Relaxed crystal structures

LuOF (Pnma), relaxed in r2SCAN+rVV10:
{"group": "Pnma", "cell": {"a": 5.925, "b": 3.594, "c": 6.471}, "sites": [["Lu", "4c", 0.2207, 0.25, 0.098], ["O", "4c", 0.3504, 0.25, 0.4167], ["F", "4c", 0.0216, 0.75, 0.3418]]}

TaON (Pca21), relaxed in r2SCAN+rVV10:
{"group": "Pca2_1", "cell": {"a": 5.111, "b": 4.864, "c": 4.986}, "sites": [["Ta", "4a", 0.0291, 0.2843, 0.25], ["O", "4a", 0.3723, 0.0676, 0.1346], ["N", "4a", 0.234, 0.5416, 0.0042]]}

LuHO (Pnma), relaxed in r2SCAN+rVV10:
{"group": "Pnma", "cell": {"a": 5.782, "b": 3.561, "c": 6.458}, "sites": [["Lu", "4c", 0.2345, 0.25, 0.0905], ["O", "4c", 0.3518, 0.25, 0.4101], ["H", "4c", 0.0117, 0.75, 0.3485]]}
